Relaxed structures from a DFT study of these cases:
- Sb in place of one Ti atom 1.0 Å below the Si-terminated C54-TiSi2(111) surface; axes a < b < c
- Sb in place of one Ti atom 1.8 Å below the Si-terminated C54-TiSi2(111) surface; axes a < b < c
- Sb in place of one Ti atom 4.7 Å below the Si-terminated C54-TiSi2(111) surface; axes a < b < c

They can include metastable forms, forms that only their symmetry keeps from distorting, and reference structures, such as a clean host or a free molecule. Many lattices were held, and may come from another functional. Learned potentials proposed many of the starting structures, and made any amorphous part.

A slab (1 Sb, 36 Si and 17 Ti atoms), relaxed in rev-vdW-DF2 with the first 15 atoms held:
54
Lattice="7.6399 0 0 -3.5942 8.9087 0 0 0 24.4" pbc="T T F"
Si 1.923 2.756 5.5
Si -1.822 5.725 5.5
Si 2.073 8.695 5.5
Si 4.988 2.775 6.434
Si 1.243 5.744 6.434
Si -2.502 8.714 6.434
Ti 3.425 0.784 6.756
Ti -0.319 3.754 6.756
Ti 3.576 6.724 6.756
Ti 6.49 0.804 7.689
Ti 2.746 3.773 7.689
Ti -0.999 6.743 7.689
Si 1.183 1.783 8.011
Si 5.079 4.752 8.011
Si 1.334 7.722 8.011
Si 4.263 1.829 8.927
Si 0.519 4.795 8.923
Si 4.408 7.783 8.928
Si -1.097 2.854 9.213
Si 2.793 5.834 9.208
Si -0.945 8.807 9.211
Si 1.946 2.839 10.137
Si -1.794 5.815 10.13
Si 2.1 8.8 10.145
Ti 0.395 0.861 10.543
Ti 4.277 3.841 10.488
Ti 0.536 6.804 10.497
Ti 3.432 0.898 11.44
Ti -0.305 3.864 11.417
Ti 3.585 6.867 11.417
Si 5.784 1.819 11.727
Si 2.032 4.818 11.69
Si -1.722 7.775 11.667
Si 1.254 1.948 12.739
Si 5.135 4.917 12.67
Si 1.411 7.869 12.688
Si 3.533 2.993 12.929
Si -0.227 5.916 12.979
Si 3.748 8.891 13.133
Si -1.127 3.04 13.695
Si 2.821 5.937 13.672
Si -0.922 8.774 13.725
Ti 4.924 0.986 14.319
Ti 1.254 4.017 14.322
Ti -2.476 6.839 14.37
Ti 4.421 3.975 15.114
Ti 0.676 6.971 15.111
Si 2.662 2.112 15.213
Si 3.035 8.196 15.393
Si -0.893 5.037 15.551
Si -0.845 2.657 15.957
Si 2.881 5.826 16.024
Si -0.783 8.791 16.119
Sb 0.409 0.57 17.179

A slab (1 Sb, 36 Si and 17 Ti atoms), relaxed in rev-vdW-DF2 with the first 15 atoms held:
54
Lattice="7.6399 0 0 -3.5942 8.9087 0 0 0 24.4" pbc="T T F"
Si 1.923 2.756 5.5
Si -1.822 5.725 5.5
Si 2.073 8.695 5.5
Si 4.988 2.775 6.434
Si 1.243 5.744 6.434
Si -2.502 8.714 6.434
Ti 3.425 0.784 6.756
Ti -0.319 3.754 6.756
Ti 3.576 6.724 6.756
Ti 6.49 0.804 7.689
Ti 2.746 3.773 7.689
Ti -0.999 6.743 7.689
Si 1.183 1.783 8.011
Si 5.079 4.752 8.011
Si 1.334 7.722 8.011
Si 4.263 1.817 8.929
Si 0.515 4.795 8.923
Si 4.406 7.778 8.934
Si -1.103 2.862 9.198
Si 2.786 5.834 9.201
Si -0.952 8.804 9.22
Si 1.946 2.838 10.139
Si -1.807 5.842 10.147
Si 2.103 8.796 10.143
Ti 0.399 0.859 10.547
Ti 4.277 3.841 10.469
Ti 0.529 6.806 10.495
Ti 3.436 0.887 11.444
Ti -0.298 3.865 11.401
Ti 3.579 6.862 11.412
Si 5.788 1.827 11.711
Si 2.041 4.81 11.691
Si -1.727 7.812 11.779
Si 5.144 4.874 12.655
Si 1.381 7.852 12.692
Si 1.246 1.918 12.761
Si 3.537 2.999 12.865
Si -0.229 5.895 12.971
Si 3.66 8.867 13.074
Si -1.085 3.039 13.689
Si 2.793 5.982 13.69
Si -0.879 8.728 13.961
Ti 4.982 1.01 14.246
Ti 1.269 4.015 14.309
Ti -2.483 6.783 14.349
Si 2.652 1.974 15.069
Ti 4.346 3.918 15.091
Ti 0.637 6.894 15.139
Si -0.955 4.933 15.495
Si 2.981 8.229 15.478
Si 6.425 2.465 15.969
Si 2.823 5.749 16.017
Si -2.358 8.435 16.268
Sb 1.072 1.932 17.237

A slab (1 Sb, 36 Si and 17 Ti atoms), relaxed in rev-vdW-DF2 with the first 15 atoms held:
54
Lattice="7.6399 0 0 -3.5942 8.9087 0 0 0 24.4" pbc="T T F"
Si 1.923 2.756 5.5
Si -1.822 5.725 5.5
Si 2.073 8.695 5.5
Si 4.988 2.775 6.434
Si 1.243 5.744 6.434
Si -2.502 8.714 6.434
Ti 3.425 0.784 6.756
Ti -0.319 3.754 6.756
Ti 3.576 6.724 6.756
Ti 6.49 0.804 7.689
Ti 2.746 3.773 7.689
Ti -0.999 6.743 7.689
Si 1.183 1.783 8.011
Si 5.079 4.752 8.011
Si 1.334 7.722 8.011
Si 4.266 1.837 8.922
Si 0.519 4.793 8.922
Si 4.406 7.778 8.926
Si -1.1 2.863 9.21
Si 2.793 5.833 9.207
Si -0.948 8.809 9.207
Si 1.947 2.842 10.141
Si -1.795 5.814 10.142
Si 2.101 8.795 10.146
Ti 0.391 0.861 10.522
Ti 4.278 3.848 10.496
Ti 0.532 6.801 10.486
Ti 3.439 0.902 11.432
Ti -0.31 3.866 11.432
Ti 3.585 6.855 11.428
Si 5.79 1.831 11.7
Si 2.032 4.811 11.685
Si -1.729 7.783 11.672
Si 1.25 1.937 12.718
Si 5.139 4.886 12.721
Si 1.392 7.842 12.67
Si 3.525 2.975 12.957
Si -0.24 5.923 12.978
Si 7.29 0.009 13.117
Si -1.137 2.997 13.735
Si 2.813 5.932 13.686
Si -0.947 8.824 13.706
Ti 4.916 0.952 14.218
Ti 1.247 3.999 14.296
Ti -2.502 6.914 14.35
Ti 0.651 7 15.112
Ti 4.432 3.855 15.18
Si 2.533 2.044 15.301
Si 3.104 8.26 15.444
Si -0.985 5.147 15.543
Si -0.297 2.935 16.012
Si 2.922 5.885 16.028
Si -1.009 8.743 16.063
Sb 5.683 1.29 17.044

A slab (1 Sb, 36 Si and 17 Ti atoms), relaxed in rev-vdW-DF2 with the first 15 atoms held:
54
Lattice="7.6399 0 0 -3.5942 8.9087 0 0 0 24.4" pbc="T T F"
Si 1.923 2.756 5.5
Si -1.822 5.725 5.5
Si 2.073 8.695 5.5
Si 4.988 2.775 6.434
Si 1.243 5.744 6.434
Si -2.502 8.714 6.434
Ti 3.425 0.784 6.756
Ti -0.319 3.754 6.756
Ti 3.576 6.724 6.756
Ti 6.49 0.804 7.689
Ti 2.746 3.773 7.689
Ti -0.999 6.743 7.689
Si 1.183 1.783 8.011
Si 5.079 4.752 8.011
Si 1.334 7.722 8.011
Si 4.26 1.829 8.93
Si 0.511 4.8 8.939
Si 4.416 7.764 8.929
Si -1.102 2.858 9.222
Si 2.793 5.833 9.211
Si -0.946 8.788 9.21
Si 1.949 2.858 10.127
Si -1.798 5.834 10.149
Si 2.102 8.789 10.135
Ti 0.401 0.863 10.512
Ti 4.288 3.834 10.517
Ti 0.55 6.808 10.538
Ti 3.435 0.897 11.392
Ti -0.316 3.865 11.444
Ti 3.572 6.862 11.423
Si 5.785 1.827 11.685
Si 2.035 4.797 11.716
Si -1.715 7.778 11.748
Si 1.274 1.943 12.705
Si 5.176 4.844 12.728
Si 1.379 7.97 12.804
Si 7.319 0.023 12.945
Si 3.534 2.955 12.961
Si -0.207 5.919 12.999
Si 2.88 5.845 13.716
Si -1.092 2.86 13.798
Si -0.815 8.86 13.774
Ti 1.268 3.959 14.345
Ti -2.473 6.886 14.303
Ti 0.491 1.002 15.156
Ti 4.442 3.883 15.184
Ti 0.624 7.014 15.181
Si 2.908 8.009 15.188
Si 2.799 1.979 15.286
Si -0.961 5.144 15.46
Si 2.793 5.674 16.075
Si -0.74 2.968 16.199
Si -1.253 8.471 16.163
Sb 5.015 0.87 16.691

A slab (1 Sb, 36 Si and 17 Ti atoms), relaxed in rev-vdW-DF2 with the first 15 atoms held:
54
Lattice="7.6399 0 0 -3.5942 8.9087 0 0 0 24.4" pbc="T T F"
Si 1.923 2.756 5.5
Si -1.822 5.725 5.5
Si 2.073 8.695 5.5
Si 4.988 2.775 6.434
Si 1.243 5.744 6.434
Si -2.502 8.714 6.434
Ti 3.425 0.784 6.756
Ti -0.319 3.754 6.756
Ti 3.576 6.724 6.756
Ti 6.49 0.804 7.689
Ti 2.746 3.773 7.689
Ti -0.999 6.743 7.689
Si 1.183 1.783 8.011
Si 5.079 4.752 8.011
Si 1.334 7.722 8.011
Si 4.361 1.964 8.764
Si 0.51 4.855 8.928
Si 4.426 7.709 8.967
Si -1.06 8.826 8.992
Si -1.046 2.859 9.27
Si 2.82 5.799 9.255
Si 1.83 3.07 10.07
Si 2.293 8.691 10.086
Si -1.792 5.836 10.154
Ti 0.434 0.898 10.548
Ti 4.323 3.793 10.585
Ti 0.593 6.831 10.6
Sb 3.384 0.874 11.275
Ti -0.248 3.945 11.466
Ti 3.634 6.828 11.47
Si 2.127 4.784 11.836
Si 5.963 1.855 11.923
Si -1.672 7.572 11.925
Si 1.126 2.028 12.809
Si 5.256 4.923 12.791
Si 1.593 7.768 12.899
Si 3.792 8.863 13.046
Si 3.638 3.072 13.125
Si -0.098 5.925 13.116
Si -0.949 3.103 13.868
Si 2.993 5.922 13.86
Si -0.708 8.897 14.044
Ti -2.313 6.945 14.45
Ti 5.233 1.019 14.512
Ti 1.438 3.949 14.499
Ti 0.641 1.025 15.186
Ti 4.542 4.034 15.264
Ti 0.778 7.003 15.272
Si 2.974 2.04 15.543
Si -0.791 5.111 15.636
Si 3.115 8.043 15.597
Si -0.919 2.756 16.204
Si 2.907 5.721 16.226
Si -0.892 8.631 16.406
